Relaxed structures from a DFT study of interstitial H in amorphous In-Ga-Zn oxide (In:Ga:Zn = 1:1:4)

They can include metastable forms and reference structures, such as a clean host or a free molecule. Learned potentials proposed many of the starting structures, and made any amorphous part.

A periodic cell (Ga12HIn12O84Zn48, charge +1), relaxed in r2SCAN:
157
Lattice="12.551 0 0 0 12.551 0 0 0 12.551" pbc="T T T"
O 0.638 8.803 0.187
O 0.684 4.52 0.343
O 10.5 6.165 0.435
In 0.22 6.65 0.461
O 8.682 11.899 0.477
In 6.975 5.962 0.604
O 10.28 2.863 0.656
O 5.597 11.931 0.693
Zn 1.963 10.169 0.817
Zn 2.096 3.28 0.897
Zn 3.951 5.719 0.864
O 0.349 11.417 0.885
Zn 9.231 1.252 0.986
O 5.511 2.42 0.963
Zn 3.758 12.494 1.008
O 7.951 4.362 1.474
Zn 9.907 4.579 1.525
O 10.105 9.697 1.466
Zn 0.984 0.577 1.607
O 2.717 1.532 1.57
Zn 9.98 7.754 1.589
Zn 12.058 9.725 1.722
O 5.386 6.414 1.909
O 8.121 7.278 1.896
O 3.171 4.402 2.031
Zn 6.96 8.884 2.003
Ga 6.938 2.966 2.053
Ga 9.156 11.114 2.122
O 11.974 7.634 2.207
O 3.096 10.903 2.301
O 7.793 1.354 2.383
Zn 6.478 12.395 2.392
O 10.023 0.013 2.836
In 4.19 2.554 2.752
O 7.506 10.69 2.891
O 4.902 0.57 3.255
O 10.144 5.033 3.449
O 5.926 3.435 3.535
O 5.688 8.586 3.464
O 0.835 0.611 3.557
Zn 2.443 5.109 3.618
Zn 8.478 6.211 3.558
Ga 5.474 6.729 3.719
Zn 4.222 9.736 3.653
O 12.493 10.537 3.712
Zn 11.626 12.421 3.835
In 11.595 6.635 3.949
In 1.915 11.22 3.992
Zn 8.81 0.843 4.212
O 9.766 7.536 4.29
O 2.968 3.182 4.412
O 0.79 5.641 4.374
O 6.934 6.093 4.646
O 3.902 6.215 4.687
O 2.631 9.271 4.716
Zn 1.86 1.696 4.863
Zn 9.777 3.794 4.944
Zn 7.018 10.48 4.859
Ga 4.723 0.146 5.017
H 0.97 8.293 5.088
O 8.458 2.438 5.194
Zn 6.542 2.765 5.226
O 5.117 10.888 5.186
O 2.883 12.536 5.339
O 11.63 3.207 5.405
Ga 12.072 10.02 5.45
O 10.272 10.103 5.45
O 0.063 8.193 5.468
O 8.084 12.034 5.506
O 10.889 0.365 5.584
Zn 3.926 4.36 5.676
Ga 9.258 8.596 5.656
Zn 3.3 7.808 5.804
O 7.503 8.984 6.024
O 5.65 1.262 6.093
In 0.428 4.563 6.095
Ga 11.782 1.672 6.435
Zn 7.169 5.341 6.407
Zn 9.716 11.647 6.512
O 5.627 4.073 6.576
O 1.07 1.503 6.701
O 9.052 4.602 6.693
O 0.44 10.959 6.744
O 2.288 4.193 6.864
Zn 7.206 0.459 6.95
Zn 4.629 10.59 7.103
Zn 1.903 12.245 7.088
O 9.769 7.893 7.24
O 4.889 8.623 7.283
O 2.254 7.344 7.385
O 12.032 5.83 7.481
Zn 9.998 6.041 7.485
Zn 0.33 7.695 7.471
Ga 6.718 8.179 7.514
Zn 9.248 2.961 7.824
O 11.101 2.226 8.049
O 7.103 6.453 8.007
O 6.051 11.738 7.973
Zn 2.014 2.653 8.178
Zn 2.316 5.614 8.246
Ga 4.909 3.812 8.284
O 10.175 11.056 8.335
O 3.315 11.655 8.281
O 8.308 1.246 8.357
O 3.894 2.296 8.459
Zn 12.201 10.845 8.534
O 4.15 5.462 8.746
Zn 3.777 7.898 8.74
O 11.999 8.834 8.742
Zn 4.713 0.568 8.795
In 9.811 8.993 8.963
O 7.428 9.087 9.052
Ga 6.66 10.777 9.397
O 1.282 4.563 9.475
Zn 8.052 5.51 9.508
O 9.993 6.274 9.503
Zn 9.412 12.517 9.478
O 1.126 1.572 9.579
O 8.758 3.723 9.612
In 11.858 5.275 9.644
Ga 11.851 1.863 9.693
Zn 7.346 2.292 9.786
O 6.046 3.869 9.752
O 2.448 8.798 9.901
Zn 5.285 5.75 10.299
In 3.003 10.848 10.302
O 0.628 10.959 10.266
O 5.705 1.214 10.45
O 4.98 7.647 10.395
O 5.181 10.695 10.439
O 10.976 0.479 10.53
O 7.993 11.496 10.451
O 11.408 3.427 10.626
In 0.427 8.808 10.621
Zn 6.799 8.205 10.841
O 12.49 6.784 10.931
O 9.857 8.916 11.022
Ga 2.03 1.481 11.197
Zn 1.963 4.889 11.225
Zn 9.52 3.102 11.297
O 7.748 6.516 11.251
Zn 9.778 6.961 11.364
Zn 3.358 7.958 11.516
In 5.091 2.973 11.558
O 2.946 3.084 11.565
O 2.97 12.53 11.603
Zn 12.322 12.096 11.657
O 8.082 1.894 11.755
In 6.936 0.176 11.862
Zn 8.798 10.197 11.985
O 5.292 5.036 12.105
O 2.524 6.425 12.303
O 3.457 9.728 12.278
Zn 5.311 10.187 12.35
O 0.534 1.438 12.369
Zn 12.033 3.082 12.504
O 7.004 9.248 12.543

A periodic cell (Ga12HIn12O84Zn48, charge +1), relaxed in HSE06:
157
Lattice="12.551 0 0 0 12.551 0 0 0 12.551" pbc="T T T"
O 0.629 8.804 0.188
O 0.678 4.534 0.351
O 10.493 6.172 0.431
In 0.21 6.656 0.458
O 8.677 11.892 0.478
In 6.972 5.954 0.609
O 10.284 2.87 0.655
O 5.601 11.94 0.672
Zn 1.961 10.17 0.809
Zn 2.096 3.283 0.894
Zn 3.952 5.71 0.871
O 0.349 11.42 0.882
Zn 9.228 1.255 0.978
O 5.506 2.423 0.951
Zn 3.764 12.504 0.995
O 7.941 4.346 1.437
Zn 9.894 4.582 1.528
O 10.097 9.694 1.486
Zn 0.989 0.581 1.597
O 2.722 1.535 1.566
Zn 9.976 7.752 1.578
Zn 12.045 9.73 1.706
O 5.395 6.402 1.908
O 8.12 7.27 1.904
Ga 6.932 2.961 2.038
O 3.163 4.397 2.034
Zn 6.957 8.875 2.008
Ga 9.149 11.117 2.119
O 11.974 7.62 2.202
O 3.092 10.9 2.297
O 7.787 1.353 2.366
Zn 6.475 12.395 2.376
In 4.189 2.556 2.742
O 10.019 0.006 2.838
O 7.504 10.691 2.891
O 4.899 0.575 3.24
O 10.14 5.04 3.447
O 5.667 8.569 3.45
O 0.835 0.605 3.544
O 5.92 3.428 3.513
Zn 2.439 5.098 3.627
Zn 8.48 6.233 3.58
Ga 5.472 6.719 3.717
Zn 4.219 9.734 3.664
O 12.5 10.54 3.725
Zn 11.625 12.42 3.837
In 11.595 6.625 3.931
In 1.913 11.219 3.968
Zn 8.805 0.843 4.205
O 2.977 3.173 4.408
O 0.771 5.629 4.373
O 9.789 7.51 4.35
O 6.925 6.087 4.649
O 3.898 6.206 4.683
O 2.625 9.276 4.718
Zn 1.863 1.684 4.848
Zn 7.033 10.488 4.869
Ga 4.722 0.143 4.996
Zn 9.789 3.799 4.956
H 0.982 8.306 5.089
O 8.459 2.45 5.157
Zn 6.543 2.764 5.204
O 5.128 10.894 5.18
O 2.885 12.516 5.315
O 11.646 3.217 5.424
O 0.081 8.195 5.47
Ga 12.088 10.014 5.455
O 10.293 10.086 5.482
O 8.101 12.036 5.516
O 10.916 0.366 5.591
Zn 3.928 4.35 5.679
Ga 9.271 8.591 5.689
Zn 3.288 7.8 5.798
O 7.512 8.978 6.022
O 5.659 1.254 6.057
In 0.419 4.585 6.104
Ga 11.798 1.677 6.438
Zn 7.169 5.343 6.418
Zn 9.741 11.652 6.507
O 5.63 4.063 6.579
O 1.081 1.485 6.689
O 9.059 4.605 6.704
O 0.442 10.943 6.758
Zn 7.2 0.463 6.945
O 2.268 4.184 6.858
Zn 4.643 10.597 7.103
Zn 1.913 12.216 7.062
O 9.73 7.898 7.289
O 4.904 8.634 7.291
O 2.264 7.34 7.394
O 12.04 5.839 7.491
Zn 10.008 6.046 7.504
Zn 0.341 7.703 7.476
Ga 6.729 8.185 7.518
Zn 9.261 2.966 7.848
O 11.111 2.219 8.048
O 7.101 6.459 8.013
O 6.052 11.747 7.979
Zn 2.037 2.615 8.142
Zn 2.33 5.598 8.242
Ga 4.921 3.801 8.287
O 10.174 11.062 8.347
O 3.313 11.649 8.284
O 8.305 1.25 8.357
O 3.911 2.285 8.443
Zn 12.199 10.835 8.544
O 4.157 5.439 8.742
Zn 3.781 7.917 8.736
Zn 4.708 0.554 8.822
O 11.995 8.83 8.761
In 9.812 9.025 8.973
O 7.418 9.099 9.053
Ga 6.653 10.782 9.397
O 1.279 4.61 9.498
Zn 8.055 5.507 9.515
O 10.001 6.231 9.52
Zn 9.41 12.526 9.486
O 1.131 1.598 9.58
O 8.747 3.716 9.623
Ga 11.859 1.875 9.692
In 11.872 5.29 9.661
Zn 7.345 2.287 9.793
O 6.038 3.857 9.761
O 2.444 8.807 9.9
Zn 5.268 5.745 10.301
In 2.994 10.849 10.299
O 0.631 10.949 10.273
O 4.969 7.642 10.393
O 5.166 10.7 10.42
O 10.989 0.489 10.522
O 5.702 1.221 10.471
O 7.977 11.504 10.453
O 11.412 3.436 10.617
In 0.44 8.809 10.625
Zn 6.79 8.195 10.834
O 12.472 6.806 10.944
O 9.816 8.914 11.015
Ga 2.032 1.494 11.193
Zn 1.963 4.901 11.245
Zn 9.524 3.108 11.301
O 7.732 6.509 11.26
Zn 9.768 6.959 11.354
Zn 3.354 7.966 11.514
In 5.085 2.98 11.56
O 2.951 3.088 11.566
O 2.957 12.534 11.585
O 8.104 1.869 11.748
Zn 12.332 12.103 11.651
In 6.939 0.185 11.861
Zn 8.757 10.194 11.981
O 5.289 5.034 12.105
O 2.524 6.44 12.319
O 3.448 9.742 12.264
Zn 5.302 10.203 12.328
O 0.544 1.456 12.367
Zn 12.032 3.095 12.493
O 6.979 9.24 12.542

A periodic cell (Ga12HIn12O84Zn48, charge -1), relaxed in r2SCAN:
157
Lattice="12.551 0 0 0 12.551 0 0 0 12.551" pbc="T T T"
O 6.965 9.232 0.056
O 0.596 8.803 0.187
O 0.675 4.526 0.371
O 10.499 6.179 0.54
In 0.203 6.66 0.547
O 8.669 11.88 0.537
In 6.946 5.989 0.58
O 10.328 2.791 0.67
Zn 1.848 10.178 0.707
O 5.585 11.914 0.695
Zn 3.759 0.034 0.79
Zn 3.955 5.769 0.842
O 0.095 11.438 0.838
O 5.524 2.316 0.899
Zn 2.086 3.275 0.871
Zn 9.283 1.196 1.042
O 7.887 4.266 1.202
Zn 9.799 4.543 1.344
O 2.729 1.576 1.508
O 10.033 9.662 1.516
Zn 1.093 0.429 1.576
Zn 12.003 9.76 1.747
Zn 9.991 7.727 1.834
O 3.274 4.344 1.938
O 5.385 6.448 1.911
O 8.1 7.22 1.923
O 2.71 11.328 1.946
Ga 6.946 2.914 1.968
Zn 6.962 8.853 2.06
Ga 9.146 11.104 2.183
O 12.005 7.711 2.282
O 7.802 1.33 2.393
Zn 6.464 12.361 2.406
In 4.212 2.488 2.724
O 10.026 0.002 2.881
O 7.492 10.684 2.949
O 4.929 0.535 3.307
O 5.955 3.424 3.445
O 9.756 4.667 3.38
O 0.846 0.628 3.527
Zn 2.617 5.078 3.51
H 10.653 5.007 3.596
Zn 8.453 6.242 3.622
O 5.851 8.463 3.62
O 12.542 10.553 3.726
Ga 5.516 6.611 3.756
In 2.011 11.201 3.86
Zn 11.668 12.409 3.852
In 11.847 6.921 4.197
O 9.751 7.588 4.176
Zn 8.838 0.836 4.264
O 3.028 3.135 4.387
O 1.313 6.036 4.443
Zn 4.486 9.37 4.433
O 2.665 9.328 4.617
O 6.955 5.941 4.692
O 3.962 6.141 4.653
Zn 1.871 1.682 4.813
Zn 7.141 10.514 4.939
Ga 4.734 0.137 5.068
Zn 9.691 3.646 5.148
Zn 6.441 2.8 5.193
O 8.331 2.345 5.321
O 11.608 3.209 5.335
O 2.9 12.477 5.306
Zn 2.305 7.554 5.359
O 10.344 10.109 5.439
O 5.247 10.921 5.364
Ga 12.182 9.994 5.475
O 10.871 0.415 5.571
O 0.097 8.242 5.636
Ga 9.324 8.601 5.633
O 8.144 12.045 5.587
Zn 3.815 4.416 5.713
In 0.286 4.789 5.881
O 5.632 1.281 6.13
O 7.568 8.982 6.06
Ga 11.816 1.708 6.402
Zn 7.126 5.325 6.503
Zn 9.807 11.631 6.534
O 1.086 1.468 6.641
O 5.561 4.076 6.57
O 2.103 4.202 6.78
O 9.016 4.59 6.786
O 0.408 11.022 6.806
Zn 7.243 0.549 6.958
Zn 1.917 12.22 7.051
O 9.752 7.881 7.24
O 2.202 7.329 7.334
Zn 4.707 10.657 7.273
Zn 10.044 6.037 7.49
Zn 0.261 7.713 7.517
O 5.034 8.769 7.467
O 12.03 5.814 7.586
Ga 6.79 8.214 7.577
Zn 9.258 2.977 7.93
O 11.116 2.269 8.017
Zn 1.963 2.669 8.059
O 7.087 6.466 8.072
O 6.117 11.843 8.072
Zn 2.221 5.595 8.188
Ga 4.854 3.806 8.273
O 3.328 11.699 8.295
O 8.317 1.282 8.421
O 10.161 11.047 8.373
O 3.832 2.303 8.457
Zn 3.718 7.888 8.569
Zn 12.186 10.859 8.577
O 4.079 5.455 8.698
O 11.965 8.852 8.806
Zn 4.705 0.61 8.857
In 9.804 8.961 9
O 7.507 9.111 9.118
Ga 6.693 10.791 9.443
O 1.108 1.605 9.496
O 1.276 4.608 9.529
O 9.987 6.343 9.54
Zn 9.382 12.508 9.496
Zn 8.097 5.571 9.56
Ga 11.848 1.891 9.659
O 8.748 3.763 9.692
O 6.008 3.876 9.726
In 11.85 5.291 9.691
Zn 7.336 2.321 9.833
O 2.425 8.77 9.842
Zn 5.267 5.763 10.218
In 2.995 10.824 10.267
O 0.643 10.966 10.29
O 4.984 7.644 10.367
O 5.19 10.669 10.447
O 10.96 0.514 10.489
O 5.71 1.243 10.482
O 8.004 11.497 10.523
O 11.409 3.426 10.644
In 0.416 8.798 10.641
Zn 6.773 8.218 10.87
O 12.4 6.797 11.022
Ga 2.025 1.521 11.097
O 9.891 8.947 11.073
Zn 9.543 3.055 11.323
Zn 1.968 4.934 11.25
O 7.786 6.573 11.285
O 3.04 0.052 11.434
Zn 9.838 7.01 11.445
Zn 3.365 7.953 11.439
In 5.059 3.009 11.549
O 2.934 3.114 11.521
Zn 12.24 12.12 11.635
O 8.124 1.85 11.756
In 6.934 0.189 11.904
O 5.265 5.072 12.061
Zn 8.803 10.168 12.065
O 3.411 9.729 12.226
O 0.581 1.41 12.306
O 2.504 6.472 12.323
Zn 5.272 10.17 12.364
Zn 12.079 3.035 12.511

A periodic cell (Ga12HIn12O84Zn48, charge -1), relaxed in HSE06:
157
Lattice="12.551 0 0 0 12.551 0 0 0 12.551" pbc="T T T"
O 6.943 9.224 0.051
O 0.585 8.804 0.191
O 0.671 4.54 0.385
O 10.492 6.187 0.543
O 8.662 11.875 0.534
In 6.95 5.976 0.582
In 0.183 6.667 0.554
O 10.328 2.805 0.66
Zn 1.841 10.193 0.689
O 5.589 11.926 0.674
Zn 3.757 0.037 0.78
Zn 3.964 5.76 0.849
O 0.103 11.44 0.832
O 5.522 2.329 0.894
Zn 2.09 3.281 0.871
Zn 9.273 1.204 1.029
O 7.884 4.258 1.193
Zn 9.795 4.547 1.36
O 2.739 1.581 1.505
O 10.028 9.664 1.525
Zn 1.102 0.432 1.572
Zn 11.992 9.757 1.735
O 3.273 4.34 1.941
O 5.403 6.433 1.91
O 8.099 7.21 1.921
Zn 9.992 7.73 1.852
O 2.706 11.332 1.943
Ga 6.942 2.912 1.963
Zn 6.961 8.84 2.062
Ga 9.14 11.109 2.176
O 12.008 7.693 2.292
O 7.799 1.331 2.378
Zn 6.463 12.364 2.389
In 4.213 2.491 2.719
O 7.493 10.685 2.947
O 10.021 12.547 2.883
O 4.931 0.538 3.294
O 5.955 3.41 3.436
O 9.757 4.674 3.386
O 0.845 0.625 3.517
Zn 2.64 5.084 3.521
H 10.648 5.003 3.613
Zn 8.461 6.255 3.634
O 5.833 8.448 3.606
O 12.547 10.556 3.736
Ga 5.527 6.598 3.754
In 2.006 11.197 3.843
Zn 11.667 12.41 3.85
In 11.842 6.903 4.206
O 9.748 7.611 4.176
Zn 8.841 0.832 4.264
O 3.041 3.12 4.385
O 1.339 6.055 4.436
Zn 4.492 9.376 4.434
O 2.669 9.339 4.604
O 6.963 5.942 4.697
O 3.991 6.115 4.652
Zn 1.873 1.672 4.803
Zn 7.152 10.52 4.944
Ga 4.733 0.132 5.048
Zn 6.45 2.792 5.184
Zn 9.705 3.655 5.159
O 8.343 2.353 5.301
O 11.622 3.204 5.349
O 2.903 12.458 5.285
Zn 2.269 7.577 5.36
O 5.254 10.924 5.359
Ga 12.189 9.988 5.476
O 10.357 10.095 5.468
O 10.896 0.407 5.578
O 0.093 8.24 5.636
Ga 9.332 8.596 5.648
O 8.156 12.045 5.597
Zn 3.817 4.406 5.717
In 0.263 4.818 5.859
O 5.639 1.267 6.102
O 7.575 8.98 6.059
Ga 11.826 1.707 6.404
Zn 7.126 5.324 6.51
Zn 9.824 11.631 6.533
O 1.092 1.446 6.633
O 5.568 4.062 6.578
O 2.072 4.199 6.762
O 9.023 4.59 6.8
O 0.415 10.998 6.815
Zn 7.236 0.543 6.958
Zn 1.924 12.195 7.028
O 2.2 7.333 7.341
O 9.733 7.882 7.264
Zn 4.717 10.665 7.273
Zn 10.063 6.039 7.499
Zn 0.255 7.71 7.519
O 5.043 8.778 7.475
O 12.042 5.811 7.606
Ga 6.795 8.219 7.578
Zn 9.265 2.975 7.946
O 11.116 2.248 8.016
Zn 1.978 2.645 8.023
O 7.09 6.474 8.074
O 6.113 11.849 8.081
Zn 2.222 5.58 8.169
Ga 4.859 3.795 8.275
O 3.322 11.689 8.298
O 8.31 1.281 8.424
O 3.841 2.293 8.44
O 10.161 11.048 8.384
Zn 3.713 7.9 8.564
Zn 12.186 10.841 8.581
O 4.076 5.434 8.688
O 11.958 8.842 8.827
Zn 4.694 0.599 8.883
In 9.802 8.982 9
O 7.5 9.121 9.116
Ga 6.686 10.793 9.444
O 1.111 1.635 9.5
Zn 9.384 12.513 9.506
O 1.28 4.658 9.556
Zn 8.104 5.569 9.561
O 9.997 6.308 9.555
Ga 11.854 1.903 9.657
O 8.733 3.754 9.699
O 5.994 3.864 9.736
In 11.866 5.308 9.705
Zn 7.331 2.316 9.838
O 2.417 8.779 9.848
Zn 5.24 5.755 10.219
In 2.986 10.825 10.264
O 0.645 10.953 10.296
O 4.97 7.637 10.365
O 5.177 10.67 10.431
O 10.972 0.526 10.486
O 5.705 1.25 10.502
O 7.989 11.503 10.524
O 11.411 3.437 10.63
In 0.424 8.795 10.648
Zn 6.764 8.204 10.86
O 12.392 6.812 11.039
Ga 2.026 1.536 11.096
O 9.851 8.943 11.059
Zn 9.545 3.058 11.321
Zn 1.967 4.952 11.275
O 7.771 6.564 11.29
O 3.024 0.055 11.419
Zn 9.828 7.01 11.441
Zn 3.359 7.963 11.442
O 2.939 3.12 11.525
In 5.054 3.015 11.555
Zn 12.255 12.13 11.629
O 8.14 1.829 11.753
In 6.936 0.195 11.898
O 5.268 5.07 12.06
Zn 8.769 10.162 12.062
O 3.402 9.745 12.215
O 0.59 1.431 12.308
O 2.511 6.487 12.345
Zn 5.266 10.187 12.346
Zn 12.077 3.052 12.497

A periodic cell (Ga12HIn12O84Zn48, charge -1), relaxed in r2SCAN:
157
Lattice="12.551 0 0 0 12.551 0 0 0 12.551" pbc="T T T"
O 6.99 9.268 0.088
O 0.622 8.768 0.183
O 0.724 4.481 0.284
O 10.567 6.137 0.507
O 8.685 11.952 0.548
In 7.026 5.944 0.631
In 0.329 6.637 0.608
O 10.348 2.85 0.733
Zn 1.87 10.132 0.713
O 5.612 11.938 0.692
Zn 3.78 0.031 0.812
Zn 3.997 5.678 0.799
O 0.105 11.403 0.836
O 5.558 2.361 0.927
Zn 2.132 3.296 0.868
Zn 9.304 1.257 1.095
O 2.737 1.572 1.485
O 8.005 4.335 1.485
O 9.982 9.713 1.451
Zn 1.109 0.408 1.563
Zn 9.968 4.58 1.602
Zn 9.954 7.739 1.632
Zn 11.972 9.754 1.728
O 5.398 6.447 1.867
O 8.117 7.265 1.95
O 2.72 11.302 1.94
Ga 6.959 2.945 2.035
O 3.25 4.359 2.015
H 1.672 6.661 2.042
Zn 6.939 8.868 2.093
Ga 9.126 11.144 2.191
O 11.837 7.772 2.261
O 7.803 1.34 2.42
Zn 6.457 12.386 2.422
In 4.189 2.514 2.742
O 10.038 0.015 2.898
O 7.489 10.701 2.974
Zn 2.372 5.633 3.155
O 4.904 0.524 3.299
O 0.852 0.571 3.52
O 5.931 3.433 3.486
O 10.206 5.107 3.508
Zn 8.482 6.227 3.63
O 5.773 8.473 3.611
Ga 5.442 6.623 3.706
O 12.536 10.514 3.723
In 2.008 11.16 3.847
Zn 11.674 12.367 3.859
In 11.62 6.821 4.061
Zn 8.875 0.893 4.282
O 9.698 7.554 4.388
O 3.103 2.928 4.469
O 0.912 5.861 4.495
O 3.777 6.181 4.505
Zn 4.459 9.363 4.536
O 6.901 5.981 4.639
O 2.62 9.283 4.636
Zn 1.864 1.592 4.824
Zn 9.773 3.857 4.972
Zn 7.146 10.57 4.964
Ga 4.721 0.164 5.068
O 8.438 2.511 5.177
Zn 6.502 2.818 5.208
Zn 2.092 7.556 5.346
O 2.899 12.397 5.327
O 11.646 3.242 5.37
Ga 12.173 9.914 5.449
O 5.25 10.939 5.387
Zn 3.814 4.397 5.479
O 10.346 10.136 5.456
O 10.886 0.43 5.567
O 12.528 8.12 5.575
O 8.173 12.099 5.6
Ga 9.312 8.658 5.746
O 5.684 1.286 6.108
In 0.428 4.601 6.063
O 7.561 9.056 6.127
Ga 11.806 1.716 6.415
Zn 7.127 5.361 6.448
O 5.535 4.144 6.508
Zn 9.833 11.659 6.55
O 1.076 1.445 6.668
O 9.028 4.627 6.73
O 2.275 4.165 6.819
O 0.43 10.922 6.788
Zn 7.233 0.523 6.997
Zn 1.905 12.167 7.052
O 2.111 7.283 7.299
O 9.79 7.929 7.329
Zn 4.714 10.663 7.297
O 5.019 8.757 7.445
O 11.97 5.761 7.513
Zn 9.965 6.065 7.532
Zn 0.157 7.664 7.494
Ga 6.783 8.235 7.623
Zn 9.273 3.019 7.873
O 11.132 2.294 8.028
O 7.149 6.482 8.043
Zn 2.021 2.606 8.089
O 6.126 11.838 8.098
Ga 4.854 3.872 8.214
Zn 2.255 5.587 8.202
O 3.335 11.712 8.306
O 8.347 1.307 8.395
O 10.202 11.064 8.383
O 3.893 2.328 8.466
Zn 3.724 7.827 8.524
Zn 12.231 10.812 8.578
O 4.104 5.537 8.72
O 11.982 8.816 8.84
Zn 4.719 0.621 8.881
In 9.816 9.02 9.063
O 7.523 9.13 9.149
O 1.253 4.527 9.437
O 1.126 1.57 9.516
Ga 6.713 10.806 9.484
Zn 9.402 12.533 9.49
Zn 8.08 5.564 9.574
O 10.022 6.301 9.558
Ga 11.866 1.88 9.669
O 8.777 3.774 9.668
O 6.02 3.903 9.671
In 11.859 5.262 9.691
Zn 7.364 2.356 9.812
O 2.495 8.748 9.8
Zn 5.297 5.758 10.268
In 3.017 10.812 10.27
O 0.682 10.917 10.291
O 5.107 7.648 10.359
O 10.988 0.49 10.482
O 5.764 1.246 10.478
O 5.2 10.685 10.459
O 8.038 11.527 10.538
In 0.506 8.726 10.635
O 11.414 3.405 10.657
Zn 6.857 8.216 10.936
O 12.516 6.727 11.028
Ga 2.04 1.496 11.126
O 9.871 8.919 11.115
Zn 1.975 4.88 11.162
O 7.841 6.543 11.322
O 3.065 0.033 11.444
Zn 9.558 3.118 11.356
Zn 9.887 6.962 11.44
Zn 3.475 7.942 11.398
In 5.099 2.985 11.539
O 2.973 3.086 11.498
Zn 12.266 12.084 11.626
O 8.115 1.949 11.78
In 6.987 0.235 11.933
O 5.392 5.01 12.08
O 2.682 6.376 12.127
Zn 8.835 10.187 12.124
O 3.433 9.704 12.215
O 0.576 1.369 12.305
Zn 5.288 10.192 12.372
Zn 12.092 3.009 12.527

A periodic cell (Ga12HIn12O84Zn48, charge -1), relaxed in HSE06:
157
Lattice="12.551 0 0 0 12.551 0 0 0 12.551" pbc="T T T"
O 6.97 9.259 0.084
O 0.613 8.764 0.181
O 0.72 4.484 0.288
O 10.565 6.15 0.502
O 8.671 11.948 0.548
In 7.025 5.936 0.638
In 0.308 6.64 0.609
O 10.349 2.863 0.728
Zn 1.866 10.14 0.697
O 5.614 11.948 0.673
Zn 3.777 0.032 0.804
Zn 4.004 5.668 0.807
O 0.113 11.4 0.831
O 5.556 2.369 0.92
Zn 2.136 3.3 0.864
Zn 9.284 1.27 1.068
O 2.746 1.576 1.481
O 8 4.324 1.462
O 9.968 9.719 1.45
Zn 1.117 0.409 1.56
Zn 9.962 4.587 1.609
Zn 9.949 7.743 1.625
Zn 11.956 9.755 1.709
O 5.41 6.437 1.868
O 2.714 11.304 1.939
Ga 6.953 2.944 2.028
O 3.243 4.355 2.02
H 1.634 6.651 2.032
O 8.117 7.26 1.955
Zn 6.935 8.86 2.096
Ga 9.116 11.153 2.186
O 11.825 7.776 2.265
O 7.798 1.342 2.405
Zn 6.454 12.39 2.404
In 4.189 2.514 2.737
O 10.032 0.008 2.903
O 7.488 10.704 2.974
Zn 2.355 5.621 3.162
O 4.906 0.527 3.289
O 0.85 0.571 3.51
O 5.925 3.427 3.471
O 10.205 5.118 3.51
Zn 8.482 6.247 3.647
O 5.75 8.463 3.596
Ga 5.436 6.618 3.704
O 12.538 10.521 3.739
In 2 11.159 3.832
Zn 11.672 12.372 3.86
In 11.619 6.83 4.054
Zn 8.867 0.896 4.273
O 9.713 7.537 4.437
O 3.115 2.914 4.465
O 0.888 5.861 4.496
O 3.772 6.172 4.495
Zn 4.462 9.377 4.531
O 6.893 5.985 4.641
O 2.62 9.292 4.616
Zn 1.869 1.583 4.816
Zn 9.786 3.863 4.982
Zn 7.158 10.576 4.971
Ga 4.721 0.162 5.051
O 8.441 2.523 5.146
Zn 6.503 2.816 5.193
O 2.902 12.381 5.307
O 11.661 3.251 5.389
Zn 2.085 7.576 5.354
O 5.256 10.944 5.384
Zn 3.816 4.388 5.478
Ga 12.183 9.912 5.455
O 10.36 10.121 5.487
O 10.915 0.43 5.577
O 12.53 8.12 5.578
O 8.187 12.103 5.606
Ga 9.323 8.653 5.776
O 5.692 1.277 6.083
In 0.421 4.623 6.07
O 7.569 9.051 6.125
Ga 11.822 1.722 6.419
O 5.539 4.137 6.513
Zn 7.127 5.364 6.452
Zn 9.851 11.666 6.545
O 1.086 1.434 6.662
O 9.035 4.628 6.74
O 2.256 4.161 6.809
O 0.441 10.902 6.801
Zn 7.229 0.522 6.995
Zn 1.915 12.149 7.033
O 2.114 7.283 7.304
Zn 4.725 10.67 7.299
O 9.767 7.934 7.371
O 11.978 5.765 7.523
Zn 0.161 7.669 7.502
O 5.032 8.765 7.451
Zn 9.974 6.068 7.553
Ga 6.792 8.239 7.625
Zn 9.285 3.02 7.893
O 11.139 2.283 8.029
O 7.155 6.489 8.043
Zn 2.038 2.589 8.07
O 6.125 11.845 8.105
Ga 4.863 3.87 8.219
Zn 2.267 5.575 8.193
O 3.334 11.706 8.308
O 8.344 1.308 8.395
O 10.205 11.069 8.391
O 3.906 2.325 8.454
Zn 3.733 7.832 8.523
Zn 12.234 10.796 8.586
O 4.108 5.527 8.715
Zn 4.712 0.614 8.901
O 11.976 8.807 8.863
O 7.519 9.142 9.146
In 9.814 9.052 9.071
O 1.254 4.552 9.447
O 1.131 1.589 9.521
Ga 6.708 10.809 9.484
Zn 9.403 12.54 9.5
Zn 8.076 5.554 9.579
O 10.032 6.252 9.576
Ga 11.873 1.886 9.669
O 8.763 3.762 9.678
O 6.011 3.896 9.681
In 11.875 5.266 9.703
Zn 7.361 2.349 9.816
O 2.495 8.754 9.8
Zn 5.265 5.752 10.284
In 3.012 10.812 10.266
O 0.692 10.903 10.296
O 5.103 7.644 10.353
O 5.191 10.69 10.445
O 11.003 0.492 10.476
O 5.762 1.255 10.495
O 8.026 11.532 10.537
O 11.417 3.408 10.648
In 0.523 8.717 10.638
Zn 6.855 8.205 10.927
O 12.532 6.728 11.034
Ga 2.043 1.505 11.126
O 9.832 8.911 11.106
Zn 1.967 4.892 11.177
O 7.826 6.532 11.331
O 3.054 0.032 11.431
Zn 9.558 3.129 11.359
Zn 9.869 6.956 11.428
Zn 3.477 7.953 11.396
In 5.095 2.988 11.545
O 2.979 3.086 11.499
Zn 12.286 12.087 11.618
O 8.14 1.918 11.78
In 6.987 0.235 11.925
O 5.399 5.001 12.086
O 2.71 6.378 12.124
Zn 8.807 10.178 12.133
O 3.427 9.717 12.204
O 0.585 1.378 12.306
Zn 5.284 10.206 12.355
Zn 12.089 3.014 12.516
